Relaxed structures: Fm-3m Pd(111) on Imm2 Cu2GeTe3(101)

7 cells of Pd(111) on 1 of Cu2GeTe3(101), with [2-31] along [11-1]; the film is strained by −0.2% and −0.3% in the plane and +0.4% along its normal. The learned potential PET-MAD placed the film on the substrate, for up to three pairs of terminations. DFT then relaxed up to 6 Å on each side of the interface, with the rest of the substrate held and the rest of the film rigid, and the same atoms of each slab alone.

The interface (Cu8Ge4Pd42Te12), relaxed in r2SCAN+rVV10:
66
Lattice="7.2717 0 0 3.63 6.3009 0 0 0 38.4" pbc="T T F"
Te 7.251 0.052 6.883
Te 3.593 2.085 6.863
Te 7.313 4.241 6.856
Ge 4.849 4.207 7.674
Cu 4.845 0.038 7.763
Cu 8.465 2.137 7.758
Te 1.265 2.162 10.319
Te 8.396 6.283 10.322
Te 4.787 4.301 10.411
Cu 2.389 0.084 11.239
Ge 6.072 2.075 11.153
Cu 9.637 4.272 11.239
Te 2.41 0.115 13.778
Te 6.041 2.175 13.825
Te 9.707 4.271 13.777
Cu 7.269 4.311 14.43
Cu 3.611 2.184 14.591
Ge 7.289 0.035 14.967
Te 7.459 4.299 16.955
Te 3.719 2.034 17.186
Te 0.212 0.145 18.231
Cu 8.673 2.522 18.223
Cu 8.436 6.24 18.235
Ge 5.356 3.681 18.426
Pd 3.999 2.137 20.086
Pd 6.692 3.017 20.28
Pd 9.216 4.004 20.274
Pd 4.518 4.855 20.293
Pd 6.057 0.397 20.401
Pd 1.485 1.244 20.374
Pd 7.112 5.718 20.35
Pd 2.494 2.458 22.539
Pd 5.066 3.341 22.52
Pd 4.539 0.666 22.573
Pd 7.163 1.563 22.623
Pd 7.679 4.245 22.598
Pd 2.988 5.155 22.604
Pd 5.584 6.038 22.622
Pd 2.991 0.963 24.837
Pd 5.586 1.863 24.825
Pd 8.201 2.759 24.838
Pd 3.513 3.654 24.821
Pd 6.104 4.542 24.832
Pd 8.695 5.469 24.847
Pd 0.395 0.052 24.853
Pd 6.109 0.36 27.083
Pd 1.433 1.26 27.083
Pd 4.029 2.16 27.083
Pd 6.626 3.061 27.083
Pd 9.222 3.961 27.083
Pd 4.546 4.861 27.083
Pd 7.142 5.761 27.083
Pd 4.547 0.658 29.317
Pd 7.144 1.558 29.317
Pd 2.468 2.458 29.317
Pd 5.064 3.358 29.317
Pd 7.66 4.258 29.317
Pd 2.985 5.158 29.317
Pd 5.581 6.058 29.317
Pd 0.395 0.058 31.578
Pd 2.991 0.958 31.578
Pd 5.587 1.858 31.578
Pd 8.183 2.758 31.578
Pd 3.508 3.658 31.578
Pd 6.104 4.559 31.578
Pd 8.7 5.459 31.578

The strained slab of Fm-3m Pd(111) alone (Pd42), relaxed in r2SCAN+rVV10:
42
Lattice="7.2717 0 0 3.63 6.3009 0 0 0 25.6" pbc="T T F"
Pd 6.129 0.369 7.189
Pd 1.452 1.27 7.191
Pd 4.05 2.169 7.19
Pd 6.645 3.071 7.19
Pd 9.242 3.969 7.191
Pd 4.566 4.87 7.19
Pd 7.162 5.77 7.19
Pd 4.565 0.67 9.452
Pd 7.162 1.571 9.452
Pd 2.487 2.469 9.452
Pd 5.082 3.371 9.452
Pd 7.679 4.27 9.452
Pd 3.003 5.171 9.452
Pd 5.599 6.07 9.452
Pd 0.408 0.072 11.682
Pd 3.005 0.972 11.683
Pd 5.601 1.873 11.682
Pd 8.198 2.773 11.683
Pd 3.521 3.672 11.683
Pd 6.118 4.573 11.682
Pd 8.714 5.473 11.683
Pd 6.122 0.375 13.915
Pd 1.446 1.275 13.915
Pd 4.043 2.175 13.915
Pd 6.639 3.075 13.915
Pd 9.235 3.975 13.915
Pd 4.559 4.875 13.915
Pd 7.156 5.776 13.915
Pd 4.561 0.672 16.149
Pd 7.157 1.573 16.149
Pd 2.481 2.473 16.149
Pd 5.077 3.373 16.149
Pd 7.674 4.273 16.149
Pd 2.998 5.173 16.149
Pd 5.594 6.073 16.149
Pd 0.408 0.072 18.41
Pd 3.004 0.973 18.41
Pd 5.6 1.873 18.41
Pd 8.197 2.773 18.41
Pd 3.521 3.673 18.41
Pd 6.117 4.573 18.41
Pd 8.713 5.473 18.41
